Relaxed surfaces of Pd7Se4 (P21212)

Miller indices refer to the conventional cell with roughly a = 7.0 Å, b = 10.4 Å, c = 5.3 Å. A slab's termination, or an adsorbate's site, needn't be the most stable one. Unless it was free, the lattice is the bulk crystal's, which may come from another functional.

A (001) slab with H added as an adsorbate (1 H, 28 Pd and 16 Se atoms), relaxed in RPBE with the first 33 atoms held:
45
Lattice="7.1709 0 0 0 10.5166 0 0 0 25.0506" pbc="T T F"
Se 3.585 0 5.985
Se 1.607 4.15 6.716
Se 5.564 6.367 6.716
Se 0 0 6.994
Pd 2.027 1.758 7.017
Pd 5.144 8.758 7.017
Pd 6.327 4.081 7.716
Pd 3.585 5.258 7.707
Pd 0.844 6.435 7.716
Pd 4.921 0.953 7.827
Pd 2.25 9.564 7.827
Pd 1.52 4.191 9.338
Pd 5.651 6.325 9.338
Pd 0 0 9.519
Se 6.001 2.379 9.527
Se 1.17 8.137 9.527
Pd 2.662 1.284 9.634
Pd 4.508 9.232 9.634
Se 3.585 5.258 10.379
Se 0 5.258 11.112
Pd 0.677 2.347 11.292
Pd 4.263 2.911 11.259
Pd 2.908 7.605 11.259
Pd 6.494 8.17 11.292
Se 3.585 0 11.439
Se 0 0 12.172
Pd 6.248 3.974 12.916
Pd 0.923 6.543 12.916
Se 2.416 2.879 13.023
Pd 3.585 5.258 13.031
Se 4.755 7.638 13.023
Pd 5.106 1.067 13.212
Pd 2.065 9.45 13.212
Pd 1.287 4.315 14.67
Pd 2.827 1.256 14.84
Pd 5.77 6.226 14.809
Pd 4.445 9.368 14.816
Pd 0.019 10.492 14.819
Pd 4.85 3.282 15.281
H 6.822 7.499 15.412
Se 3.387 5.419 15.591
Pd 1.263 7.013 15.569
Se 1.998 9.355 15.785
Se 5.261 0.96 15.96
Se 6.725 4.573 16.355

A (001) slab with H added as an adsorbate (1 H, 28 Pd and 16 Se atoms), relaxed in RPBE with the first 33 atoms held:
45
Lattice="7.1709 0 0 0 10.5166 0 0 0 25.0506" pbc="T T F"
Se 3.585 0 5.985
Se 1.607 4.15 6.716
Se 5.564 6.367 6.716
Se 0 0 6.994
Pd 2.027 1.758 7.017
Pd 5.144 8.758 7.017
Pd 6.327 4.081 7.716
Pd 3.585 5.258 7.707
Pd 0.844 6.435 7.716
Pd 4.921 0.953 7.827
Pd 2.25 9.564 7.827
Pd 1.52 4.191 9.338
Pd 5.651 6.325 9.338
Pd 0 0 9.519
Se 6.001 2.379 9.527
Se 1.17 8.137 9.527
Pd 2.662 1.284 9.634
Pd 4.508 9.232 9.634
Se 3.585 5.258 10.379
Se 0 5.258 11.112
Pd 0.677 2.347 11.292
Pd 4.263 2.911 11.259
Pd 2.908 7.605 11.259
Pd 6.494 8.17 11.292
Se 3.585 0 11.439
Se 0 0 12.172
Pd 6.248 3.974 12.916
Pd 0.923 6.543 12.916
Se 2.416 2.879 13.023
Pd 3.585 5.258 13.031
Se 4.755 7.638 13.023
Pd 5.106 1.067 13.212
Pd 2.065 9.45 13.212
H 6.879 3.498 14.696
Pd 5.853 6.13 14.693
Pd 0.005 0.119 14.829
Pd 1.304 4.319 14.753
Pd 4.46 9.291 14.829
Pd 2.859 1.251 14.912
Pd 2.383 7.316 15.225
Pd 5.228 3.117 15.269
Se 3.683 5.125 15.613
Se 1.96 9.635 15.892
Se 5.196 0.811 16.104
Se 0.519 6.08 16.3

A (001) slab with H added as an adsorbate (1 H, 28 Pd and 16 Se atoms), relaxed in RPBE with the first 33 atoms held:
45
Lattice="7.1709 0 0 0 10.5166 0 0 0 25.0506" pbc="T T F"
Se 3.585 0 5.985
Se 1.607 4.15 6.716
Se 5.564 6.367 6.716
Se 0 0 6.994
Pd 2.027 1.758 7.017
Pd 5.144 8.758 7.017
Pd 6.327 4.081 7.716
Pd 3.585 5.258 7.707
Pd 0.844 6.435 7.716
Pd 4.921 0.953 7.827
Pd 2.25 9.564 7.827
Pd 1.52 4.191 9.338
Pd 5.651 6.325 9.338
Pd 0 0 9.519
Se 6.001 2.379 9.527
Se 1.17 8.137 9.527
Pd 2.662 1.284 9.634
Pd 4.508 9.232 9.634
Se 3.585 5.258 10.379
Se 0 5.258 11.112
Pd 0.677 2.347 11.292
Pd 4.263 2.911 11.259
Pd 2.908 7.605 11.259
Pd 6.494 8.17 11.292
Se 3.585 0 11.439
Se 0 0 12.172
Pd 6.248 3.974 12.916
Pd 0.923 6.543 12.916
Se 2.416 2.879 13.023
Pd 3.585 5.258 13.031
Se 4.755 7.638 13.023
Pd 5.106 1.067 13.212
Pd 2.065 9.45 13.212
Pd 2.63 1.137 14.843
Pd 1.371 4.374 14.773
Pd 5.792 6.111 14.762
Pd 4.541 9.393 14.838
Pd 0.003 10.51 14.827
Pd 4.549 3.204 14.925
Pd 2.652 7.302 14.914
Se 3.581 5.25 15.845
Se 5.226 1.037 15.902
Se 1.966 9.472 15.886
Se 0.061 5.365 16.652
H 6.493 4.13 17.044

A (001) slab (28 Pd and 16 Se atoms), relaxed in RPBE with the first 33 atoms held:
44
Lattice="7.1709 0 0 0 10.5166 0 0 0 25.0506" pbc="T T F"
Se 3.585 0 5.985
Se 1.607 4.15 6.716
Se 5.564 6.367 6.716
Se 0 0 6.994
Pd 2.027 1.758 7.017
Pd 5.144 8.758 7.017
Pd 6.327 4.081 7.716
Pd 3.585 5.258 7.707
Pd 0.844 6.435 7.716
Pd 4.921 0.953 7.827
Pd 2.25 9.564 7.827
Pd 1.52 4.191 9.338
Pd 5.651 6.325 9.338
Pd 0 0 9.519
Se 6.001 2.379 9.527
Se 1.17 8.137 9.527
Pd 2.662 1.284 9.634
Pd 4.508 9.232 9.634
Se 3.585 5.258 10.379
Se 0 5.258 11.112
Pd 0.677 2.347 11.292
Pd 4.263 2.911 11.259
Pd 2.908 7.605 11.259
Pd 6.494 8.17 11.292
Se 3.585 0 11.439
Se 0 0 12.172
Pd 6.248 3.974 12.916
Pd 0.923 6.543 12.916
Se 2.416 2.879 13.023
Pd 3.585 5.258 13.031
Se 4.755 7.638 13.023
Pd 5.106 1.067 13.212
Pd 2.065 9.45 13.212
Pd 1.299 4.296 14.674
Pd 5.773 6.215 14.742
Pd 2.858 1.279 14.845
Pd 4.401 9.35 14.808
Pd 7.153 10.38 14.821
Pd 4.952 3.308 15.315
Se 3.43 5.426 15.57
Pd 1.268 6.89 15.609
Se 1.948 9.225 15.758
Se 5.265 0.954 15.934
Se 6.794 4.74 16.402

A (001) slab (28 Pd and 16 Se atoms), relaxed in RPBE with the first 33 atoms held:
44
Lattice="7.1709 0 0 0 10.5166 0 0 0 25.0506" pbc="T T F"
Se 3.585 0 5.985
Se 1.607 4.15 6.716
Se 5.564 6.367 6.716
Se 0 0 6.994
Pd 2.027 1.758 7.017
Pd 5.144 8.758 7.017
Pd 6.327 4.081 7.716
Pd 3.585 5.258 7.707
Pd 0.844 6.435 7.716
Pd 4.921 0.953 7.827
Pd 2.25 9.564 7.827
Pd 1.52 4.191 9.338
Pd 5.651 6.325 9.338
Pd 0 0 9.519
Se 6.001 2.379 9.527
Se 1.17 8.137 9.527
Pd 2.662 1.284 9.634
Pd 4.508 9.232 9.634
Se 3.585 5.258 10.379
Se 0 5.258 11.112
Pd 0.677 2.347 11.292
Pd 4.263 2.911 11.259
Pd 2.908 7.605 11.259
Pd 6.494 8.17 11.292
Se 3.585 0 11.439
Se 0 0 12.172
Pd 6.248 3.974 12.916
Pd 0.923 6.543 12.916
Se 2.416 2.879 13.023
Pd 3.585 5.258 13.031
Se 4.755 7.638 13.023
Pd 5.106 1.067 13.212
Pd 2.065 9.45 13.212
Pd 0.445 1.396 14.326
Pd 5.857 6.204 14.71
Pd 1.271 4.138 14.88
Se 1.486 7.881 15.014
Pd 4.065 8.967 15.011
Pd 3.192 1.651 15.07
Pd 5.578 3.09 15.539
Se 5.442 0.512 15.631
Pd 3.172 6.145 15.556
Se 3.373 3.87 16.413
Se 6.831 4.928 16.532

A (001) slab with OH added as an adsorbate (1 H, 1 O, 28 Pd and 16 Se atoms), relaxed in RPBE with the first 33 atoms held:
46
Lattice="7.1709 0 0 0 10.5166 0 0 0 25.0506" pbc="T T F"
Se 3.585 0 5.985
Se 1.607 4.15 6.716
Se 5.564 6.367 6.716
Se 0 0 6.994
Pd 2.027 1.758 7.017
Pd 5.144 8.758 7.017
Pd 6.327 4.081 7.716
Pd 3.585 5.258 7.707
Pd 0.844 6.435 7.716
Pd 4.921 0.953 7.827
Pd 2.25 9.564 7.827
Pd 1.52 4.191 9.338
Pd 5.651 6.325 9.338
Pd 0 0 9.519
Se 6.001 2.379 9.527
Se 1.17 8.137 9.527
Pd 2.662 1.284 9.634
Pd 4.508 9.232 9.634
Se 3.585 5.258 10.379
Se 0 5.258 11.112
Pd 0.677 2.347 11.292
Pd 4.263 2.911 11.259
Pd 2.908 7.605 11.259
Pd 6.494 8.17 11.292
Se 3.585 0 11.439
Se 0 0 12.172
Pd 6.248 3.974 12.916
Pd 0.923 6.543 12.916
Se 2.416 2.879 13.023
Pd 3.585 5.258 13.031
Se 4.755 7.638 13.023
Pd 5.106 1.067 13.212
Pd 2.065 9.45 13.212
Pd 1.357 4.427 14.688
Pd 5.75 6.054 14.763
Pd 0.017 0.257 14.891
Pd 4.614 9.338 14.86
Pd 3.24 1.561 15.116
Pd 0.462 8.065 15.196
Pd 5.644 3.127 15.5
Se 3.788 4.666 15.505
O 0.579 2.56 15.78
Se 2.178 9.76 15.762
Se 5.215 0.735 16.359
Se 0.402 5.971 16.356
H 0.715 2.581 16.746

A (001) slab (28 Pd and 16 Se atoms), relaxed in RPBE with the first 33 atoms held:
44
Lattice="7.1709 0 0 0 10.5166 0 0 0 25.0506" pbc="T T F"
Se 3.585 0 5.985
Se 1.607 4.15 6.716
Se 5.564 6.367 6.716
Se 0 0 6.994
Pd 2.027 1.758 7.017
Pd 5.144 8.758 7.017
Pd 6.327 4.081 7.716
Pd 3.585 5.258 7.707
Pd 0.844 6.435 7.716
Pd 4.921 0.953 7.827
Pd 2.25 9.564 7.827
Pd 1.52 4.191 9.338
Pd 5.651 6.325 9.338
Pd 0 0 9.519
Se 6.001 2.379 9.527
Se 1.17 8.137 9.527
Pd 2.662 1.284 9.634
Pd 4.508 9.232 9.634
Se 3.585 5.258 10.379
Se 0 5.258 11.112
Pd 0.677 2.347 11.292
Pd 4.263 2.911 11.259
Pd 2.908 7.605 11.259
Pd 6.494 8.17 11.292
Se 3.585 0 11.439
Se 0 0 12.172
Pd 6.248 3.974 12.916
Pd 0.923 6.543 12.916
Se 2.416 2.879 13.023
Pd 3.585 5.258 13.031
Se 4.755 7.638 13.023
Pd 5.106 1.067 13.212
Pd 2.065 9.45 13.212
Pd 1.4 4.411 14.679
Pd 5.901 6.186 14.741
Pd 4.257 9.281 14.739
Pd 2.748 1.257 14.792
Pd 6.99 9.9 14.81
Se 1.223 7.893 14.995
Pd 0.026 2.101 15.131
Pd 4.7 3.231 15.373
Se 3.565 5.411 15.549
Se 5.196 0.769 15.993
Se 6.734 4.364 16.293

A (001) slab with O added as an adsorbate (1 O, 28 Pd and 16 Se atoms), relaxed in r2SCAN with the first 25 atoms held:
45
Lattice="7.0384 0 0 0 10.36 0 0 0 24.8797" pbc="T T F"
Se 3.519 0 5.981
Se 1.571 4.091 6.698
Se 5.467 6.269 6.698
Se 0 0 6.967
Pd 1.985 1.736 7.011
Pd 5.054 8.624 7.011
Pd 6.188 4.021 7.69
Pd 3.519 5.18 7.7
Pd 0.851 6.339 7.69
Pd 4.817 0.949 7.806
Pd 2.221 9.411 7.806
Pd 1.472 4.128 9.29
Pd 5.566 6.232 9.29
Pd 0 0 9.467
Se 5.9 2.344 9.469
Se 1.139 8.016 9.469
Pd 2.599 1.287 9.562
Pd 4.439 9.073 9.562
Se 3.519 5.18 10.305
Se 0 5.18 11.054
Pd 0.666 2.319 11.211
Pd 4.185 2.861 11.168
Pd 2.854 7.499 11.168
Pd 6.373 8.041 11.211
Se 3.519 0 11.326
Se 6.934 0.031 12.062
Pd 6.178 3.853 12.849
Pd 0.932 6.463 12.829
Se 2.439 2.787 12.892
Pd 3.587 5.17 12.931
Se 4.658 7.48 12.937
Pd 1.928 9.401 13.04
Pd 4.8 1.11 13.176
Pd 1.472 4.273 14.531
Pd 5.768 6.016 14.568
Pd 4.121 9.141 14.65
Pd 6.742 10.13 14.632
Pd 2.275 1.215 14.779
Pd 6.519 2.507 15.168
Se 3.649 5.053 15.443
Pd 1.136 6.809 15.519
Se 1.702 9.187 15.611
Se 4.754 0.94 15.731
O 3.124 6.534 16.15
Se 6.867 4.683 16.274

A (001) slab with O added as an adsorbate (1 O, 28 Pd and 16 Se atoms), relaxed in r2SCAN with the first 25 atoms held:
45
Lattice="7.0384 0 0 0 10.36 0 0 0 24.8797" pbc="T T F"
Se 3.519 0 5.981
Se 1.571 4.091 6.698
Se 5.467 6.269 6.698
Se 0 0 6.967
Pd 1.985 1.736 7.011
Pd 5.054 8.624 7.011
Pd 6.188 4.021 7.69
Pd 3.519 5.18 7.7
Pd 0.851 6.339 7.69
Pd 4.817 0.949 7.806
Pd 2.221 9.411 7.806
Pd 1.472 4.128 9.29
Pd 5.566 6.232 9.29
Pd 0 0 9.467
Se 5.9 2.344 9.469
Se 1.139 8.016 9.469
Pd 2.599 1.287 9.562
Pd 4.439 9.073 9.562
Se 3.519 5.18 10.305
Se 0 5.18 11.054
Pd 0.666 2.319 11.211
Pd 4.185 2.861 11.168
Pd 2.854 7.499 11.168
Pd 6.373 8.041 11.211
Se 3.519 0 11.326
Se 6.928 0.043 12.078
Pd 6.122 3.858 12.78
Pd 0.995 6.409 12.844
Se 2.427 2.796 12.893
Se 4.648 7.44 12.939
Pd 3.583 5.124 12.98
Pd 1.93 9.43 13.047
Pd 4.799 1.141 13.175
Pd 5.917 6.031 14.528
Pd 4.114 9.127 14.615
Pd 6.734 10.142 14.586
Pd 1.474 4.163 14.721
Pd 2.465 1.289 14.983
Pd 2.349 7.027 15.051
Pd 5.881 3.172 15.314
O 0.719 2.391 15.493
Se 3.989 4.781 15.463
Se 1.713 9.294 15.65
Se 4.858 0.976 15.704
Se 0.575 5.846 16.219

A (001) slab (28 Pd and 16 Se atoms), relaxed in r2SCAN with the first 25 atoms held:
44
Lattice="7.0384 0 0 0 10.36 0 0 0 24.8797" pbc="T T F"
Se 3.519 0 5.981
Se 1.571 4.091 6.698
Se 5.467 6.269 6.698
Se 0 0 6.967
Pd 1.985 1.736 7.011
Pd 5.054 8.624 7.011
Pd 6.188 4.021 7.69
Pd 3.519 5.18 7.7
Pd 0.851 6.339 7.69
Pd 4.817 0.949 7.806
Pd 2.221 9.411 7.806
Pd 1.472 4.128 9.29
Pd 5.566 6.232 9.29
Pd 0 0 9.467
Se 5.9 2.344 9.469
Se 1.139 8.016 9.469
Pd 2.599 1.287 9.562
Pd 4.439 9.073 9.562
Se 3.519 5.18 10.305
Se 0 5.18 11.054
Pd 0.666 2.319 11.211
Pd 4.185 2.861 11.168
Pd 2.854 7.499 11.168
Pd 6.373 8.041 11.211
Se 3.519 0 11.326
Se 6.978 0.022 12.065
Pd 6.146 3.883 12.843
Pd 0.91 6.456 12.835
Se 2.444 2.773 12.91
Pd 3.535 5.171 12.901
Se 4.659 7.483 12.89
Pd 1.968 9.369 13.042
Pd 4.925 1.082 13.135
Pd 1.408 4.227 14.496
Pd 5.697 6.088 14.578
Pd 4.216 9.157 14.603
Pd 6.86 10.145 14.69
Pd 2.467 1.135 14.756
Pd 6.42 2.553 15.137
Se 3.405 5.451 15.408
Pd 1.3 6.781 15.469
Se 1.826 9.126 15.634
Se 4.858 0.86 15.805
Se 6.819 4.722 16.232

A (001) slab with OH added as an adsorbate (1 H, 1 O, 28 Pd and 16 Se atoms), relaxed in r2SCAN with the first 25 atoms held:
46
Lattice="7.0384 0 0 0 10.36 0 0 0 24.8797" pbc="T T F"
Se 3.519 0 5.981
Se 1.571 4.091 6.698
Se 5.467 6.269 6.698
Se 0 0 6.967
Pd 1.985 1.736 7.011
Pd 5.054 8.624 7.011
Pd 6.188 4.021 7.69
Pd 3.519 5.18 7.7
Pd 0.851 6.339 7.69
Pd 4.817 0.949 7.806
Pd 2.221 9.411 7.806
Pd 1.472 4.128 9.29
Pd 5.566 6.232 9.29
Pd 0 0 9.467
Se 5.9 2.344 9.469
Se 1.139 8.016 9.469
Pd 2.599 1.287 9.562
Pd 4.439 9.073 9.562
Se 3.519 5.18 10.305
Se 0 5.18 11.054
Pd 0.666 2.319 11.211
Pd 4.185 2.861 11.168
Pd 2.854 7.499 11.168
Pd 6.373 8.041 11.211
Se 3.519 0 11.326
Se 0.074 10.325 12.055
Pd 6.066 3.911 12.828
Pd 0.898 6.485 12.812
Se 2.376 2.898 12.914
Se 4.64 7.537 12.931
Pd 5.116 1.028 13.001
Pd 3.429 5.201 12.951
Pd 2.139 9.282 13.122
Pd 1.142 4.25 14.543
Pd 0.2 0.173 14.631
Pd 2.875 1.229 14.576
Pd 5.577 6.016 14.624
Pd 4.495 9.309 14.751
Pd 4.766 3.188 15.047
Se 3.115 5.486 15.439
Pd 1.226 7.015 15.415
Se 2.108 9.278 15.644
O 6.293 7.873 15.684
Se 5.31 1.005 15.836
Se 6.494 4.444 16.243
H 6.105 7.754 16.626

A (001) slab with OH added as an adsorbate (1 H, 1 O, 28 Pd and 16 Se atoms), relaxed in r2SCAN with the first 25 atoms held:
46
Lattice="7.0384 0 0 0 10.36 0 0 0 24.8797" pbc="T T F"
Se 3.519 0 5.981
Se 1.571 4.091 6.698
Se 5.467 6.269 6.698
Se 0 0 6.967
Pd 1.985 1.736 7.011
Pd 5.054 8.624 7.011
Pd 6.188 4.021 7.69
Pd 3.519 5.18 7.7
Pd 0.851 6.339 7.69
Pd 4.817 0.949 7.806
Pd 2.221 9.411 7.806
Pd 1.472 4.128 9.29
Pd 5.566 6.232 9.29
Pd 0 0 9.467
Se 5.9 2.344 9.469
Se 1.139 8.016 9.469
Pd 2.599 1.287 9.562
Pd 4.439 9.073 9.562
Se 3.519 5.18 10.305
Se 0 5.18 11.054
Pd 0.666 2.319 11.211
Pd 4.185 2.861 11.168
Pd 2.854 7.499 11.168
Pd 6.373 8.041 11.211
Se 3.519 0 11.326
Se 6.949 0.034 12.052
Pd 6.143 3.902 12.84
Se 2.377 2.832 12.913
Pd 3.556 5.16 12.906
Pd 0.948 6.467 12.869
Se 4.668 7.509 12.885
Pd 1.894 9.328 12.961
Pd 4.889 0.976 13.137
Pd 5.782 6.145 14.521
Pd 1.382 4.227 14.616
Pd 6.992 0.113 14.654
Pd 2.607 1.137 14.673
Pd 4.033 9 14.651
Pd 2.134 7.111 15.292
Se 3.659 5.066 15.423
Pd 5.805 3.595 15.474
Se 5.065 1.319 15.615
Se 1.776 9.457 15.834
Se 0.323 5.632 16.288
O 1.645 9.655 17.672
H 1.215 0.149 17.816

A (001) slab with O added as an adsorbate (1 O, 28 Pd and 16 Se atoms), relaxed in r2SCAN with the first 25 atoms held:
45
Lattice="7.0384 0 0 0 10.36 0 0 0 24.8797" pbc="T T F"
Se 3.519 0 5.981
Se 1.571 4.091 6.698
Se 5.467 6.269 6.698
Se 0 0 6.967
Pd 1.985 1.736 7.011
Pd 5.054 8.624 7.011
Pd 6.188 4.021 7.69
Pd 3.519 5.18 7.7
Pd 0.851 6.339 7.69
Pd 4.817 0.949 7.806
Pd 2.221 9.411 7.806
Pd 1.472 4.128 9.29
Pd 5.566 6.232 9.29
Pd 0 0 9.467
Se 5.9 2.344 9.469
Se 1.139 8.016 9.469
Pd 2.599 1.287 9.562
Pd 4.439 9.073 9.562
Se 3.519 5.18 10.305
Se 0 5.18 11.054
Pd 0.666 2.319 11.211
Pd 4.185 2.861 11.168
Pd 2.854 7.499 11.168
Pd 6.373 8.041 11.211
Se 3.519 0 11.326
Se 0.12 10.329 12.074
Pd 6.067 3.899 12.831
Pd 5.162 1.026 12.945
Se 2.365 2.872 12.857
Pd 3.437 5.206 12.9
Pd 0.88 6.437 12.872
Se 4.676 7.519 12.93
Pd 2.201 9.316 13.221
Pd 0.225 0.244 14.58
Pd 3.085 1.422 14.609
Pd 1.189 4.078 14.553
Pd 5.613 6.072 14.627
Pd 4.544 9.305 14.656
Pd 5.02 3.216 15.225
Se 3.338 5.193 15.418
Pd 1.227 6.622 15.539
Se 2.31 8.714 15.619
Se 5.307 0.927 15.915
O 1.349 10.028 16.233
Se 6.695 4.723 16.348

A (001) slab with O added as an adsorbate (1 O, 28 Pd and 16 Se atoms), relaxed in r2SCAN with the first 25 atoms held:
45
Lattice="7.0384 0 0 0 10.36 0 0 0 24.8797" pbc="T T F"
Se 3.519 0 5.981
Se 1.571 4.091 6.698
Se 5.467 6.269 6.698
Se 0 0 6.967
Pd 1.985 1.736 7.011
Pd 5.054 8.624 7.011
Pd 6.188 4.021 7.69
Pd 3.519 5.18 7.7
Pd 0.851 6.339 7.69
Pd 4.817 0.949 7.806
Pd 2.221 9.411 7.806
Pd 1.472 4.128 9.29
Pd 5.566 6.232 9.29
Pd 0 0 9.467
Se 5.9 2.344 9.469
Se 1.139 8.016 9.469
Pd 2.599 1.287 9.562
Pd 4.439 9.073 9.562
Se 3.519 5.18 10.305
Se 0 5.18 11.054
Pd 0.666 2.319 11.211
Pd 4.185 2.861 11.168
Pd 2.854 7.499 11.168
Pd 6.373 8.041 11.211
Se 3.519 0 11.326
Se 0.058 10.329 12.043
Pd 6.097 3.888 12.847
Pd 0.893 6.464 12.837
Se 2.388 2.862 12.892
Pd 3.482 5.2 12.925
Se 4.668 7.553 12.936
Pd 5.11 1.048 12.966
Pd 2.11 9.342 13.116
Pd 1.233 4.215 14.515
Pd 2.891 1.254 14.621
Pd 5.64 6.113 14.619
Pd 0.007 10.299 14.649
Pd 4.382 9.293 14.694
Pd 4.866 3.147 15.158
Se 3.338 5.317 15.438
Pd 1.238 6.776 15.45
Se 1.923 9.083 15.625
Se 5.236 0.891 15.919
Se 6.631 4.618 16.235
O 5.274 0.786 17.558
